Relaxed structures from a DFT study of interstitial H near the interface of amorphous SiO2 on amorphous InGaZnO4

They can include metastable forms and reference structures, such as a clean host or a free molecule. Learned potentials proposed many of the starting structures, and made any amorphous part.

A periodic cell (Ga40HIn40O300Si70Zn40, charge +1), relaxed in HSE06:
491
Lattice="11 11 0 -11 11 0 0 0 26.3236" pbc="T T T"
O -4.083 4.538 0.028
O 4.754 10.311 0.002
Si -1.706 10.051 0.085
Si 9.303 10.077 0.12
O -3.395 9.959 0.162
O 7.614 9.97 0.172
O -4.28 12.897 0.417
O 6.715 12.894 0.4
O 1.526 7.476 0.52
O -1.254 11.509 0.45
O 9.728 11.546 0.506
Zn 8.764 13.099 0.468
O 4.656 14.78 0.534
O 1.549 18.494 0.522
Zn 0.394 5.801 0.626
Zn -2.143 13.13 0.596
O -6.346 14.754 0.567
Zn 0.425 16.803 0.595
O 2.182 2.513 0.724
Ga 6.256 11.145 0.714
Ga -4.729 11.16 0.716
O 2.193 13.502 0.721
O 2.135 10.449 0.811
O -8.849 10.462 0.806
In -5.619 5.805 0.903
In 5.391 5.799 0.916
O -1.483 17.042 0.994
O -1.581 5.863 1.085
O -4.347 7.441 1.091
O 6.629 7.466 1.117
O -1.031 8.973 1.127
O -1.017 20.029 1.174
H -2.199 4.273 1.861
In -2.393 7.56 1.878
Ga 0.93 8.702 1.924
In -2.402 18.587 1.876
Ga 0.927 19.699 1.929
Zn 3.038 3.863 1.977
Zn 2.971 14.881 1.992
O -1.963 3.363 2.154
O 1.063 4.753 2.206
In -9.097 11.999 2.19
In 1.901 12.002 2.189
O -1.959 14.209 2.186
O 1.039 15.724 2.193
O -4.955 10.764 2.473
O 6.034 10.784 2.475
O 4.323 5.4 2.679
Zn -6.382 9.375 2.746
Zn 4.607 9.377 2.741
O 4.312 16.404 2.664
O -8.271 8.46 2.841
O 2.706 8.451 2.85
Ga -0.205 3.614 2.927
Ga -0.322 14.598 2.868
O -0.06 7.46 3.075
O 0.733 10.233 3.114
O -0.023 18.469 3.094
O 0.754 21.236 3.12
O 0.292 1.92 3.165
O -5.038 13.819 3.2
O 5.985 13.843 3.156
O 3.5 10.93 3.345
O 0.436 12.992 3.296
O -7.487 10.936 3.354
O -7.977 13.526 3.446
O 3.125 13.529 3.443
Zn -3.162 13.492 3.474
O -2.84 8.545 3.636
O 8.16 8.553 3.649
Zn 7.811 13.506 3.572
Zn 3.666 6.986 3.761
Zn 7.414 10.306 3.837
Ga -5.448 15.501 3.807
Ga 5.539 15.511 3.787
Zn 3.654 17.985 3.757
O -3.959 5.574 3.895
Zn -3.584 10.298 3.85
O -3.986 16.602 3.925
Zn 0.793 16.888 3.919
Zn 0.792 5.934 3.963
In -5.956 12.171 4.033
In 5.022 12.2 4.005
Ga -8.758 9.844 4.158
Ga 2.225 9.852 4.165
O -2.453 11.839 4.247
O 8.561 11.859 4.194
O -5.859 8.19 4.276
O 5.14 8.214 4.277
O -0.65 4.501 4.508
O -0.643 15.508 4.503
In -0.367 0.6 4.65
In -0.368 11.621 4.651
Zn -4.155 7.389 4.832
In -1.06 8.175 4.771
In -1.052 19.154 4.771
Zn 6.841 7.393 4.861
O 2.417 17.124 4.939
O 2.427 6.133 4.952
Ga -8.429 13.193 5.209
Ga 2.557 13.197 5.179
O -4.835 10.857 5.269
O 6.181 10.904 5.258
In -2.615 4.95 5.437
O -9.284 11.564 5.385
O 1.735 11.553 5.388
In -2.588 15.937 5.381
O -6.245 15.562 5.464
O 4.767 15.577 5.454
O 7.313 14.143 5.557
O -3.704 14.161 5.585
O -8.377 9.012 5.713
O 2.621 9.011 5.712
O -0.452 9.84 5.714
O -0.471 20.831 5.714
O -2.423 6.964 5.806
O -2.413 17.95 5.817
O -6.737 12.862 5.902
O 4.262 12.882 5.899
Zn -5.935 9.295 5.997
Zn 5.074 9.318 5.985
O 0.19 7.009 6.089
O 0.188 18.009 6.102
O -0.902 1.852 6.296
O 1.862 3.562 6.259
Ga 3.153 4.973 6.308
O -0.888 12.857 6.309
O 1.871 14.557 6.259
Zn -0.127 14.651 6.349
Ga 3.151 15.978 6.291
Zn -0.128 3.642 6.383
In 7.929 12.237 6.369
In -3.06 12.258 6.369
Ga 1.894 7.528 6.53
Ga 1.886 18.526 6.529
Ga 5.626 14.512 6.748
Ga -5.35 14.522 6.751
O -4.762 7.944 6.982
O 6.238 7.953 6.972
O -1.534 4.797 7.288
In -8.999 10.481 7.255
In 2 10.481 7.255
O -1.55 15.786 7.284
O 2.996 6.38 7.46
Ga -0.959 6.629 7.522
O -2.819 10.513 7.452
O 8.183 10.506 7.454
O 2.997 17.379 7.45
Ga -0.98 17.618 7.512
O -4.38 4.897 7.636
Zn -0.955 9.829 7.597
O -6.757 10.145 7.572
O 4.25 10.15 7.561
O -4.871 12.835 7.603
O 6.132 12.837 7.597
Zn -0.951 20.809 7.6
Ga -6.494 11.964 7.665
Ga 4.504 11.968 7.653
O -4.408 15.91 7.678
Ga 7.533 8.847 7.908
Ga -3.467 8.853 7.903
O -7.011 14.885 7.903
O 3.999 14.891 7.899
O -8.264 12.266 8.146
O -1.772 8.123 8.247
O 1.58 8.615 8.179
O 2.74 12.266 8.151
O 1.58 19.617 8.18
Zn -0.648 1.639 8.349
O -1.779 19.116 8.257
Zn -5.289 6.626 8.403
Zn 5.704 6.628 8.403
O -10.685 10.976 8.445
O 0.319 10.98 8.45
Zn -0.639 12.653 8.35
O -2.516 13.231 8.444
O 8.483 13.227 8.441
Ga 2.39 3.016 8.47
Ga 2.391 14.019 8.455
Ga -3.045 4.022 8.619
Ga -3.037 15.032 8.609
O 0.55 3.253 8.728
O 0.557 14.257 8.734
O 0.379 6.152 8.788
O 0.373 17.155 8.782
In 2.299 6.974 9.413
Ga -4.198 12.492 9.404
Ga 6.797 12.488 9.406
In 2.294 17.97 9.407
O -6.648 7.639 9.507
O 4.356 7.642 9.507
O -4.147 9.127 9.608
O 6.852 9.132 9.609
Ga -0.216 4.674 9.668
In -6.247 9.618 9.73
In 4.754 9.621 9.726
O -5.98 11.717 9.671
O 5.022 11.718 9.665
Ga -0.216 15.678 9.664
Zn -6.177 15.086 9.836
Zn 4.816 15.082 9.844
O -2.05 4.893 9.922
O -4.382 14.309 9.928
O 6.614 14.309 9.922
O -2.049 15.896 9.925
Zn 0.917 9.649 10
Zn 0.92 20.647 10.001
O 3.109 14.011 10.247
O -7.889 14.01 10.255
O -4.699 6.133 10.42
O -4.696 17.141 10.433
O 3.503 5.555 10.572
O 3.499 16.552 10.569
O 2.858 10.126 10.742
O -8.143 10.127 10.75
O -3.343 11.728 10.832
O 7.66 11.728 10.831
In -2.658 9.706 10.917
In 8.345 9.702 10.92
O -0.699 10.358 10.856
O 10.303 10.36 10.856
In -7.845 12.12 11.029
In 3.147 12.12 11.016
O 1.39 7.995 11.097
O 1.391 18.995 11.095
Ga -3.062 5.836 11.218
Ga -3.06 16.838 11.221
O 0.539 4.966 11.327
Ga -6.214 6.732 11.317
Ga 4.79 6.732 11.325
O 0.535 15.969 11.327
O -1.225 2.505 11.444
O -1.229 13.505 11.443
Zn 2.375 4.284 11.533
Zn 2.366 15.28 11.526
O -2.014 7.264 11.679
O -2.013 18.269 11.68
In -3.256 13.648 11.823
In 7.748 13.644 11.828
Ga -0.407 0.896 11.87
Ga -0.411 11.897 11.867
O 1.29 1.588 12.006
O 1.287 12.587 11.999
O -6.243 8.487 12.061
O 4.754 8.489 12.064
O 5.728 13.494 12.346
In 0.137 6.904 12.356
O -5.275 13.498 12.352
In 0.136 17.905 12.355
Zn -0.427 3.835 12.626
O -3.397 4.626 12.567
Zn -0.434 14.838 12.624
O -3.391 15.627 12.572
In -8.296 8.908 12.74
In 2.704 8.909 12.742
O -3.421 9.485 12.826
O 7.579 9.487 12.828
O 4.582 5.71 13.075
O -7.38 12.139 13.088
O 3.619 12.137 13.075
O 4.579 16.711 13.07
O 2.205 6.855 13.386
O -1.063 11.037 13.427
O 9.936 11.037 13.428
O 2.203 17.855 13.383
O 2.474 4.17 13.463
Zn -2.484 7.896 13.538
Ga -5.239 9.195 13.533
Ga 5.76 9.196 13.535
Si 5.131 12.542 13.543
O 2.473 15.169 13.456
Zn -2.484 18.896 13.54
Si -5.865 12.543 13.55
O -0.747 5.494 13.658
O -0.591 8.379 13.703
O -5.06 11.133 13.668
O 5.938 11.134 13.671
O -0.746 16.495 13.659
O -0.59 19.38 13.704
O -9.624 10.122 13.759
O 1.376 10.122 13.758
Zn -3.082 11.192 13.794
Zn 7.917 11.192 13.798
Si 3.135 5.622 13.9
In -5.02 15.23 13.898
In 5.974 15.231 13.893
Si 3.132 16.62 13.895
In 1.923 2.068 14.014
O -2.758 13.093 14.012
In 1.921 13.067 14.005
O 8.243 13.095 14.014
O -0.127 2.683 14.153
Si -0.155 9.868 14.156
O -0.128 13.684 14.15
Si -0.155 20.868 14.157
O -4.33 7.77 14.413
O 6.669 7.771 14.414
O -6.907 9.22 14.517
O 4.093 9.218 14.521
O -5.854 13.549 14.784
O 5.138 13.55 14.775
Si -1.517 2.546 14.983
Si -1.518 13.545 14.98
Si -1.228 5.451 15.2
Si -1.23 16.45 15.2
O -2.331 6.641 15.416
O -2.332 17.641 15.415
O -1.893 4.023 15.542
O -4.63 5.311 15.521
O 3.437 5.641 15.486
O -1.896 15.021 15.539
O -4.632 16.315 15.526
O 3.43 16.638 15.482
Si -3.978 6.734 15.627
Si -3.978 17.737 15.629
O -0.629 10.016 15.715
O -0.629 21.017 15.716
O -8.883 13.006 15.983
O 2.122 13.001 15.973
O 0.047 5.691 16.142
Si -6.93 9.694 16.082
Si 4.07 9.69 16.087
O 0.041 16.687 16.147
O -1.263 1.542 16.217
O -1.261 12.542 16.215
O -5.609 10.601 16.28
O 5.391 10.597 16.288
O -8.24 10.514 16.515
O 2.758 10.509 16.516
O -3.096 10.781 16.463
O 7.903 10.78 16.466
Si -1.487 11.006 16.656
Si 9.512 11.006 16.657
Si 3.609 5.123 17.016
Si 3.598 16.121 17.012
O -4.328 7.397 17.053
O 6.676 7.404 17.054
O -6.756 8.459 17.091
O 4.244 8.456 17.098
Si 2.479 11.994 17.143
O -6.6 14.741 17.077
O 4.393 14.74 17.07
Si -4.481 11.192 17.246
Si -8.52 11.995 17.15
Si 6.518 11.192 17.251
O -4.684 12.787 17.411
O 6.314 12.788 17.405
O 2.11 4.971 17.631
Si 0.593 5.52 17.637
O 2.101 15.967 17.631
Si 0.583 16.518 17.643
Si -5.723 7.498 17.87
Si 5.283 7.501 17.875
Si -6.035 13.527 17.949
Si 4.961 13.527 17.94
O 4.476 6.114 17.964
O -7.207 12.418 18.018
O 3.792 12.416 18.012
O 4.465 17.115 17.957
O -1.072 10.763 18.186
O 9.925 10.764 18.187
O -9.723 11.914 18.226
O 1.274 11.922 18.216
O 0.565 7.002 18.292
O 0.557 18.002 18.294
O -0.386 4.547 18.489
O -0.398 15.55 18.499
O -4.523 10.529 18.72
O 6.48 10.538 18.73
Si -0.072 11.709 19.047
Si -0.073 0.705 19.05
O -0.905 2.072 19.288
O -5.259 8.078 19.319
O 5.752 8.083 19.322
O -0.909 13.071 19.285
O -5.646 14.09 19.425
O 5.349 14.09 19.416
O 2.601 8.111 19.607
O 2.592 19.125 19.599
Si 1.157 7.387 19.728
Si 1.157 18.386 19.727
Si -0.641 3.581 19.755
Si -0.658 14.579 19.762
Si -5.129 9.604 19.886
Si 5.875 9.607 19.895
O -6.652 9.967 20.318
O 4.35 9.964 20.322
O 3.128 4.013 20.45
O 0.173 8.403 20.506
O -10.734 11.028 20.466
O 0.283 11.036 20.462
O 3.111 14.968 20.463
O 0.172 19.39 20.521
O 1.35 6.036 20.579
O 1.374 17.029 20.563
O 0.661 3.525 20.697
O -1.873 4.123 20.684
O 0.641 14.529 20.707
Si -6.292 14.849 20.674
Si 4.696 14.84 20.666
O -1.894 15.104 20.693
O 5.271 5.358 20.873
Si -7.671 8.841 20.854
Si 3.338 8.832 20.86
O 5.229 16.361 20.853
Si 1.782 4.583 21.099
Si 1.774 15.574 21.101
O -4.271 9.778 21.234
O 6.728 9.781 21.248
Si 0.62 9.731 21.329
Si 0.613 20.726 21.336
O -6.959 7.671 21.738
O 4.062 7.668 21.74
O -8.814 9.601 21.705
O 2.191 9.59 21.708
O -6.032 14.01 22.03
O 4.992 14.013 22.022
Si -6.006 6.41 22.055
Si 5.023 6.413 22.067
Si -2.167 3.98 22.262
Si -2.179 14.964 22.276
O -4.532 6.952 22.391
O 6.487 6.963 22.426
O -3.459 14.032 22.543
O 7.57 14.027 22.529
O 1.926 4.723 22.697
O -0.162 9.818 22.72
O 1.913 15.735 22.696
O -0.16 20.818 22.73
O -2.105 8.048 22.809
Si -4.239 10.366 22.756
Si 6.764 10.365 22.771
O -4.923 11.827 22.867
O 6.093 11.834 22.879
O -2.09 19.041 22.871
O -0.832 3.466 23.012
O -2.472 5.421 23.008
Si -4.888 13.423 22.996
Si 6.135 13.43 22.984
O -0.851 14.422 23.016
O -2.458 16.411 23.011
O -2.659 10.614 23.065
O 8.343 10.606 23.087
Si -3.158 6.901 23.18
Si -3.139 17.88 23.222
O 4.376 5.584 23.331
O 4.364 16.579 23.325
Si -1.567 9.481 23.384
Si 9.444 9.483 23.416
O -4.882 9.351 23.811
O 6.105 9.368 23.835
Si 2.931 5.073 23.892
Si 2.919 16.069 23.894
O -5.218 13.869 24.523
O 5.82 13.904 24.508
Si -0.422 3.495 24.576
Si -0.438 14.45 24.583
O 2.357 6.347 24.727
O 2.365 17.346 24.74
O 0.737 2.415 24.848
O 2.981 3.714 24.789
O -3.427 6.94 24.793
O 0.733 13.372 24.842
O 2.972 14.699 24.776
O -3.422 17.913 24.828
O -1.331 9.413 24.971
O -1.296 20.468 25.002
O -8.177 9.094 25.071
O 2.812 9.082 25.081
O -8.03 11.938 25.097
O 2.974 11.924 25.102
O -0.141 4.998 25.177
O -0.121 15.943 25.176
O -1.853 3.217 25.33
O -1.862 14.174 25.345
Si 2.258 2.39 25.43
Si 2.25 13.375 25.424
In -2.319 5.318 25.555
In 6.176 8.442 25.616
In -4.836 8.472 25.616
In -2.305 16.264 25.638
Si 2.735 7.574 25.712
Si 2.744 18.589 25.708
Si -7.841 10.494 25.869
Si 3.149 10.482 25.875
Si -5.046 14.21 26.09
Si 5.959 14.229 26.079
O -6.7 7.299 26.186
O 4.286 7.281 26.197
O -6.233 10.325 26.308
O -4.131 15.555 26.31

A periodic cell (Ga40HIn40O300Si70Zn40, net moment 1 μB), relaxed in HSE06:
491
Lattice="11 11 0 -11 11 0 0 0 26.3236" pbc="T T T"
O -4.056 4.563 0.113
Si 9.34 10.046 0.072
Si -1.666 10.12 0.061
O -3.353 10.02 0.159
O 7.65 9.964 0.167
O 9.833 11.513 0.326
O -1.214 11.6 0.318
O 4.729 14.628 0.322
O -4.286 12.925 0.407
O 6.839 12.867 0.367
O 1.572 7.522 0.516
O 1.562 18.496 0.537
Zn -2.007 2.13 0.574
Zn 0.482 5.819 0.592
Zn -2.173 13.166 0.589
O -6.368 14.77 0.556
Zn 0.399 16.847 0.592
O 2.163 2.519 0.714
Ga 6.308 11.149 0.717
Ga -4.716 11.184 0.72
O 2.199 13.58 0.749
O -8.803 10.484 0.816
O 2.168 10.506 0.82
In 5.377 5.817 0.92
In -5.496 5.881 1.008
O -1.419 6.082 0.992
O -1.495 17.053 1.006
O -4.267 7.522 1.103
O 6.659 7.457 1.101
O -0.966 9.112 1.15
O -1 20.03 1.173
In -2.289 7.647 1.895
Ga 0.937 8.749 1.924
In -2.389 18.601 1.913
Zn 2.995 3.882 1.983
Ga 0.905 19.7 1.958
O -1.925 3.214 2.149
O 1.059 4.749 2.196
In -9.086 12.016 2.196
In 1.906 12.039 2.22
O -2.016 14.233 2.181
Zn 2.749 14.987 2.223
O 0.94 15.775 2.225
O -4.965 10.793 2.471
O 6.046 10.78 2.469
O 4.283 16.329 2.599
O 4.303 5.426 2.674
Zn -6.394 9.395 2.752
Zn 4.604 9.402 2.755
Ga -0.301 3.618 2.865
O -8.318 8.461 2.857
O 2.702 8.491 2.852
Ga -0.399 14.619 2.893
O -0.06 7.519 3.085
O 0.75 10.287 3.12
O 5.97 13.815 3.131
O -0.084 18.487 3.115
O 0.736 21.261 3.118
O -5.043 13.853 3.192
O 0.433 2.004 3.295
O 0.389 13.017 3.279
O -7.498 10.934 3.362
O 3.506 10.963 3.365
O -7.889 13.532 3.44
Zn 7.849 13.493 3.426
Zn -3.186 13.5 3.496
O 3.072 13.556 3.489
O -2.839 8.58 3.651
O 8.138 8.558 3.68
Zn 3.625 17.983 3.749
Zn 3.643 7.007 3.761
Ga -5.47 15.525 3.805
Ga 5.527 15.469 3.79
O -4.025 5.595 3.86
Zn 0.775 5.929 3.903
Zn -3.612 10.315 3.865
Zn 7.4 10.312 3.861
In -5.981 12.209 4.024
In 5.039 12.203 4.038
O -4.007 16.628 3.952
Zn 0.701 16.926 4.013
O -5.884 8.179 4.244
Ga -8.781 9.864 4.174
Ga 2.225 9.879 4.18
O 8.548 11.851 4.225
O 5.119 8.224 4.28
O -2.468 11.851 4.256
O -0.659 4.535 4.485
O -0.699 15.512 4.534
In -0.37 0.63 4.651
In -0.382 11.631 4.653
Zn -4.175 7.393 4.81
In -1.075 8.181 4.803
In -1.081 19.2 4.807
O 2.391 6.156 4.941
Zn 6.816 7.407 4.887
O 2.407 17.077 4.902
Ga -8.453 13.214 5.178
Ga 2.546 13.199 5.23
O -4.88 10.869 5.264
O 6.157 10.889 5.275
In -2.617 4.945 5.352
O -9.267 11.565 5.395
O 1.718 11.563 5.405
O 4.739 15.565 5.445
In -2.64 15.949 5.425
O -6.264 15.591 5.465
O -3.734 14.159 5.594
O 7.263 14.169 5.557
O -8.369 9.009 5.714
O 2.616 9.022 5.721
O -0.438 9.85 5.726
O -0.423 20.854 5.738
O -2.458 6.952 5.789
O -6.754 12.9 5.913
O 4.25 12.878 5.916
O -2.41 17.965 5.861
Zn -5.97 9.298 5.982
Zn 5.037 9.319 5.992
O 0.162 7.016 6.11
O 0.19 18.005 6.089
O 1.847 3.572 6.248
O -0.904 1.873 6.3
Zn -0.146 3.67 6.323
Ga 3.124 4.99 6.289
O -0.903 12.857 6.321
O 1.846 14.562 6.294
Ga 3.133 15.982 6.291
In -3.075 12.265 6.38
In 7.921 12.27 6.353
Zn -0.155 14.652 6.368
Ga 1.867 7.536 6.524
Ga 1.871 18.555 6.553
Ga -5.388 14.517 6.745
Ga 5.627 14.527 6.747
O -4.796 7.955 6.967
O 6.226 7.956 6.965
O -1.572 4.795 7.27
In -9.017 10.499 7.259
In 1.981 10.487 7.268
O -1.567 15.792 7.307
O -2.832 10.51 7.44
O 8.173 10.519 7.432
O 2.982 17.392 7.44
O 2.973 6.388 7.451
Ga -0.991 6.616 7.528
Ga -1.001 17.634 7.507
Zn -0.969 9.828 7.601
O -6.776 10.154 7.575
O 4.233 10.154 7.579
O -4.887 12.835 7.617
O 6.121 12.843 7.605
Zn -0.965 20.845 7.614
O -4.423 4.912 7.672
Ga -6.512 11.972 7.653
Ga 4.495 11.973 7.67
O -4.418 15.907 7.67
Ga -3.492 8.853 7.885
Ga 7.526 8.86 7.891
O -7.024 14.901 7.908
O 3.981 14.901 7.9
O -1.801 8.12 8.241
O 1.568 8.621 8.19
O -8.271 12.274 8.17
O 2.727 12.271 8.166
O 1.57 19.629 8.188
Zn -0.646 1.67 8.337
O -1.781 19.14 8.266
Zn -5.312 6.63 8.389
Zn 5.699 6.626 8.394
Zn -0.654 12.655 8.363
O 8.475 13.238 8.437
Ga 2.383 3.027 8.473
O -10.691 10.997 8.463
O 0.3 10.981 8.466
O -2.532 13.23 8.454
Ga 2.376 14.029 8.459
Ga -3.043 4.04 8.595
Ga -3.053 15.03 8.616
O 0.55 3.261 8.745
O 0.355 6.161 8.797
O 0.541 14.256 8.752
O 0.357 17.167 8.779
In 2.289 6.972 9.406
Ga -4.219 12.492 9.414
Ga 6.798 12.498 9.399
In 2.284 17.967 9.411
O -6.66 7.64 9.507
O 4.352 7.639 9.502
O -4.164 9.135 9.595
O 6.843 9.139 9.594
Ga -0.221 4.677 9.674
In -6.262 9.622 9.715
In 4.745 9.622 9.72
O -5.993 11.719 9.689
O 5.017 11.723 9.676
Ga -0.229 15.688 9.661
Zn -6.189 15.091 9.831
Zn 4.817 15.09 9.826
O -2.056 4.891 9.925
O -4.394 14.313 9.937
O 6.615 14.315 9.928
O -2.06 15.883 9.94
Zn 0.91 9.643 10
Zn 0.917 20.652 10.003
O -7.892 14.018 10.263
O 3.108 14.017 10.251
O -4.703 6.145 10.429
O -4.695 17.146 10.434
O 3.494 5.561 10.575
O 3.493 16.557 10.574
O -8.152 10.124 10.757
O 2.854 10.124 10.75
O -3.349 11.731 10.837
O 7.659 11.735 10.829
In -2.667 9.703 10.895
In 8.34 9.709 10.893
O -0.705 10.345 10.87
O 10.301 10.352 10.866
In -7.844 12.121 11.02
In 3.15 12.122 11.01
O 1.39 7.994 11.101
O 1.385 18.994 11.098
Ga -3.067 5.842 11.214
Ga -3.064 16.837 11.226
O 0.536 4.968 11.334
Ga -6.219 6.736 11.316
Ga 4.787 6.736 11.315
O 0.531 15.97 11.324
O -1.224 2.504 11.447
Zn 2.37 4.286 11.536
O -1.227 13.495 11.454
Zn 2.364 15.281 11.526
O -2.012 7.267 11.673
O -2.007 18.259 11.684
In -3.253 13.655 11.818
In 7.747 13.663 11.807
Ga -0.405 0.895 11.865
Ga -0.409 11.887 11.869
O 1.291 1.585 12.009
O 1.288 12.579 12.003
O -6.248 8.484 12.067
O 4.755 8.488 12.063
In 0.132 6.903 12.351
O -5.266 13.498 12.364
O 5.735 13.499 12.357
In 0.133 17.901 12.354
Zn -0.429 3.833 12.627
O -3.396 4.634 12.57
Zn -0.425 14.83 12.624
O -3.389 15.628 12.582
In -8.3 8.909 12.732
In 2.704 8.907 12.731
O -3.427 9.487 12.81
O 7.577 9.49 12.805
O 4.587 5.71 13.07
O -7.377 12.138 13.086
O 3.624 12.136 13.074
O 4.577 16.709 13.077
O 2.208 6.856 13.391
O -1.058 11.034 13.438
O 9.943 11.041 13.432
O 2.2 17.855 13.387
O 2.479 4.172 13.468
Zn -2.484 7.903 13.524
Ga -5.237 9.194 13.529
Ga 5.766 9.197 13.527
Si 5.135 12.542 13.547
O 2.469 15.168 13.459
Zn -2.481 18.908 13.526
O -0.764 5.494 13.649
Si -5.865 12.541 13.555
O -0.592 8.374 13.708
O -5.059 11.132 13.679
O 5.943 11.134 13.675
O -0.731 16.486 13.668
O -0.59 19.38 13.706
O -9.619 10.118 13.768
O 1.381 10.114 13.764
Zn -3.079 11.196 13.765
Zn 7.923 11.205 13.751
Si 3.143 5.624 13.896
In -5.023 15.228 13.897
In 5.974 15.229 13.889
Si 3.129 16.62 13.895
In 1.926 2.067 14.011
O -2.754 13.093 14.02
In 1.926 13.061 14.003
O 8.247 13.1 14.013
O -0.121 2.687 14.16
Si -0.15 9.861 14.159
O -0.122 13.68 14.157
Si -0.152 20.867 14.158
O -4.313 7.774 14.416
O 6.687 7.779 14.413
O -6.901 9.212 14.521
O 4.103 9.215 14.522
O -5.859 13.547 14.789
O 5.137 13.547 14.781
Si -1.514 2.544 14.984
Si -1.512 13.538 14.985
Si -1.224 5.448 15.195
Si -1.219 16.444 15.204
O -2.322 6.636 15.437
O -2.319 17.636 15.419
O -4.629 5.314 15.517
O 3.463 5.645 15.481
O -4.625 16.32 15.522
O 3.422 16.641 15.485
O -1.885 4.021 15.551
Si -3.968 6.733 15.627
O -1.882 15.016 15.552
Si -3.962 17.738 15.623
O -0.615 10.008 15.722
O -0.626 21.013 15.718
O -8.882 13 15.984
O 2.12 12.988 15.974
O 0.076 5.686 16.108
Si -6.923 9.686 16.083
Si 4.082 9.685 16.085
O -1.262 1.539 16.219
O -1.256 12.533 16.221
O 0.049 16.69 16.157
O -5.601 10.589 16.287
O 5.395 10.601 16.291
O -8.231 10.51 16.515
O 2.767 10.498 16.521
O -3.085 10.766 16.47
O 7.908 10.773 16.486
Si -1.478 10.995 16.657
Si 9.516 11.002 16.659
Si 3.638 5.126 17.007
O 6.698 7.407 17.05
Si 3.602 16.118 17.009
O -4.326 7.396 17.053
O -6.758 8.453 17.097
O 4.262 8.452 17.097
Si -8.51 11.991 17.148
Si 2.485 11.983 17.143
O -6.579 14.739 17.073
O 4.397 14.738 17.06
Si -4.469 11.182 17.245
Si 6.523 11.192 17.255
O -4.669 12.778 17.404
O 6.321 12.789 17.409
O 2.139 4.982 17.618
Si 0.619 5.519 17.603
O 2.11 15.954 17.64
Si 0.592 16.504 17.649
Si -5.72 7.493 17.87
Si 5.306 7.5 17.871
Si -6.018 13.521 17.94
Si 4.964 13.527 17.931
O 4.506 6.11 17.961
O -7.194 12.416 18.011
O 3.797 12.414 18.009
O 4.469 17.108 17.958
O -1.061 10.747 18.188
O 9.941 10.756 18.187
O -9.703 11.903 18.235
O 1.288 11.904 18.225
O 0.567 7 18.261
O 0.569 17.976 18.326
O -0.345 4.523 18.44
O -0.39 15.531 18.497
O -4.511 10.525 18.723
O 6.475 10.543 18.737
Si -0.059 0.696 19.049
Si -0.062 11.69 19.048
O -0.885 2.066 19.281
O -5.255 8.072 19.32
O 5.77 8.078 19.32
O -0.898 13.053 19.281
O -5.628 14.079 19.418
O 5.342 14.101 19.406
O 2.598 8.112 19.58
O 2.607 19.11 19.612
Si -0.593 3.579 19.72
Si 1.155 7.384 19.698
Si -0.659 14.561 19.756
Si 1.175 18.368 19.752
Si -5.119 9.598 19.884
Si 5.885 9.6 19.897
O 4.358 9.944 20.331
O -6.642 9.966 20.314
O 3.16 4.047 20.439
O 1.345 6.033 20.548
O 0.169 8.396 20.478
O -10.73 11.017 20.468
O 0.286 11.026 20.47
O 3.112 14.942 20.51
O 0.19 19.378 20.537
O -1.804 4.166 20.638
O 1.401 17.024 20.612
O 0.711 3.511 20.66
O 0.634 14.523 20.712
Si -6.267 14.838 20.669
Si 4.705 14.844 20.665
O -1.906 15.076 20.672
Si 3.337 8.81 20.844
O 5.216 16.373 20.84
O 5.325 5.334 20.883
Si -7.657 8.843 20.858
Si 1.802 4.593 21.082
Si 1.77 15.553 21.129
O -4.261 9.768 21.232
O 6.747 9.776 21.243
Si 0.62 9.71 21.323
Si 0.626 20.722 21.342
O 4.044 7.627 21.71
O -8.799 9.608 21.704
O 2.191 9.565 21.698
O -6.946 7.681 21.752
O -6.035 13.977 22.015
O 5.044 14.02 22.013
Si -5.999 6.413 22.052
Si 5.027 6.397 22.06
Si -2.113 3.98 22.209
Si -2.197 14.954 22.256
O -4.529 6.932 22.407
O 6.471 6.992 22.418
O 7.65 13.969 22.378
O -3.464 14.011 22.535
O 1.932 4.752 22.677
O -0.155 9.778 22.716
O 1.892 15.68 22.737
O -0.143 20.804 22.738
O -2.106 8.018 22.83
Si -4.221 10.352 22.755
Si 6.787 10.354 22.768
O -2.084 19.025 22.796
O -4.912 11.808 22.877
O 6.127 11.831 22.861
Si 6.233 13.423 22.909
O -0.798 3.459 22.981
O -2.47 5.392 22.958
Si -4.894 13.406 22.996
O -0.863 14.439 23.005
O -2.487 16.408 22.953
O -2.64 10.594 23.055
O 8.366 10.583 23.092
Si -3.149 6.855 23.195
Si -3.139 17.879 23.181
O 4.382 5.569 23.322
O 4.347 16.566 23.307
Si -1.56 9.451 23.389
Si -1.545 20.441 23.398
O -4.858 9.33 23.805
O 6.111 9.374 23.831
Si 2.926 5.088 23.888
Si 2.905 16.102 23.894
O 6.023 13.965 24.432
O -5.235 13.868 24.513
Si -0.416 3.481 24.555
Si -0.464 14.504 24.573
O 2.38 6.384 24.712
O 2.377 17.374 24.741
O 0.736 2.387 24.821
O 2.958 3.728 24.781
O -3.423 6.875 24.803
O 0.717 13.429 24.835
O 2.992 14.739 24.85
O -3.399 17.928 24.79
O -1.321 9.397 24.974
O -1.311 20.336 24.982
O -8.141 9.092 25.095
O 2.835 9.13 25.079
O -8.011 11.949 25.09
O 2.953 11.971 25.11
O -0.091 4.966 25.16
O -0.128 15.992 25.156
O -1.855 3.216 25.308
O -1.88 14.229 25.338
Si 2.249 2.39 25.422
Si 2.195 13.383 25.463
In 6.212 8.448 25.612
In -4.777 8.488 25.621
In -2.251 5.312 25.654
Si 2.763 7.615 25.699
In -2.331 16.302 25.655
Si 2.775 18.594 25.744
Si -7.81 10.51 25.873
Si 3.176 10.524 25.884
H 4.052 14.72 25.923
Si 6.188 14.187 26.005
Si -5.069 14.228 26.08
O -6.672 7.269 26.218
O 4.315 7.316 26.173
O -6.196 10.339 26.284
O 4.784 10.378 26.297
O -4.162 15.581 26.28
